Relaxed crystal structures

NaCdTa2S4 (R-3m), relaxed in r2SCAN:
{"group": "R-3m", "cell": {"a": 3.339, "c": 47.601}, "sites": [["Cd", "3a", 0, 0, 0], ["Na", "3b", 0, 0, 0.5], ["Ta", "6c", 0, 0, 0.4246], ["S", "6c", 0, 0, 0.0591], ["S", "6c", 0, 0, 0.1245]]}

KAuCd4As2 (R-3m), relaxed in PBE:
{"group": "R-3m", "cell": {"a": 4.63, "c": 35.253}, "sites": [["K", "3b", 0, 0, 0.5], ["Cd", "6c", 0, 0, 0.0873], ["Cd", "6c", 0, 0, 0.3086], ["Au", "3a", 0, 0, 0], ["As", "6c", 0, 0, 0.2317]]}

KAuCd4As2 (R-3m), relaxed in r2SCAN:
{"group": "R-3m", "cell": {"a": 4.579, "c": 34.69}, "sites": [["K", "3b", 0, 0, 0.5], ["Cd", "6c", 0, 0, 0.0875], ["Cd", "6c", 0, 0, 0.3088], ["Au", "3a", 0, 0, 0], ["As", "6c", 0, 0, 0.2314]]}

KPtCd4As2 (R-3m), relaxed in r2SCAN:
{"group": "R-3m", "cell": {"a": 4.513, "c": 34.683}, "sites": [["K", "3b", 0, 0, 0.5], ["Cd", "6c", 0, 0, 0.0838], ["Cd", "6c", 0, 0, 0.3078], ["Pt", "3a", 0, 0, 0], ["As", "6c", 0, 0, 0.2307]]}

NaAuCd4As2 (R-3m), relaxed in r2SCAN:
{"group": "R-3m", "cell": {"a": 4.559, "c": 32.404}, "sites": [["Na", "3b", 0, 0, 0.5], ["Cd", "6c", 0, 0, 0.0942], ["Cd", "6c", 0, 0, 0.3066], ["Au", "3a", 0, 0, 0], ["As", "6c", 0, 0, 0.2235]]}

CsAuCd4As2 (R-3m), relaxed in r2SCAN:
{"group": "R-3m", "cell": {"a": 4.597, "c": 37.08}, "sites": [["Cs", "3b", 0, 0, 0.5], ["Cd", "6c", 0, 0, 0.0815], ["Cd", "6c", 0, 0, 0.3107], ["Au", "3a", 0, 0, 0], ["As", "6c", 0, 0, 0.2384]]}

Na3AuCd2S2 (R-3m), relaxed in PBE:
{"group": "R-3m", "cell": {"a": 4.745, "c": 28.953}, "sites": [["Na", "3b", 0, 0, 0.5], ["Na", "6c", 0, 0, 0.1074], ["Cd", "6c", 0, 0, 0.3052], ["Au", "3a", 0, 0, 0], ["S", "6c", 0, 0, 0.217]]}

RbAuCd4As2 (R-3m), relaxed in r2SCAN:
{"group": "R-3m", "cell": {"a": 4.59, "c": 35.803}, "sites": [["Rb", "3b", 0, 0, 0.5], ["Cd", "6c", 0, 0, 0.0846], ["Cd", "6c", 0, 0, 0.3098], ["Au", "3a", 0, 0, 0], ["As", "6c", 0, 0, 0.2348]]}

RbAgCd4As2 (R-3m), relaxed in PBE:
{"group": "R-3m", "cell": {"a": 4.644, "c": 36.318}, "sites": [["Rb", "3b", 0, 0, 0.5], ["Cd", "6c", 0, 0, 0.0851], ["Cd", "6c", 0, 0, 0.3099], ["Ag", "3a", 0, 0, 0], ["As", "6c", 0, 0, 0.2351]]}

RbCuCd4As2 (R-3m), relaxed in PBE:
{"group": "R-3m", "cell": {"a": 4.558, "c": 35.865}, "sites": [["Rb", "3b", 0, 0, 0.5], ["Cd", "6c", 0, 0, 0.0816], ["Cd", "6c", 0, 0, 0.3119], ["Cu", "3a", 0, 0, 0], ["As", "6c", 0, 0, 0.2359]]}

KAgCd4As2 (R-3m), relaxed in PBE:
{"group": "R-3m", "cell": {"a": 4.631, "c": 35.268}, "sites": [["K", "3b", 0, 0, 0.5], ["Cd", "6c", 0, 0, 0.0877], ["Cd", "6c", 0, 0, 0.3091], ["Ag", "3a", 0, 0, 0], ["As", "6c", 0, 0, 0.2319]]}

RbAgCd4As2 (R-3m), relaxed in r2SCAN:
{"group": "R-3m", "cell": {"a": 4.588, "c": 35.773}, "sites": [["Rb", "3b", 0, 0, 0.5], ["Cd", "6c", 0, 0, 0.0849], ["Cd", "6c", 0, 0, 0.3103], ["Ag", "3a", 0, 0, 0], ["As", "6c", 0, 0, 0.235]]}
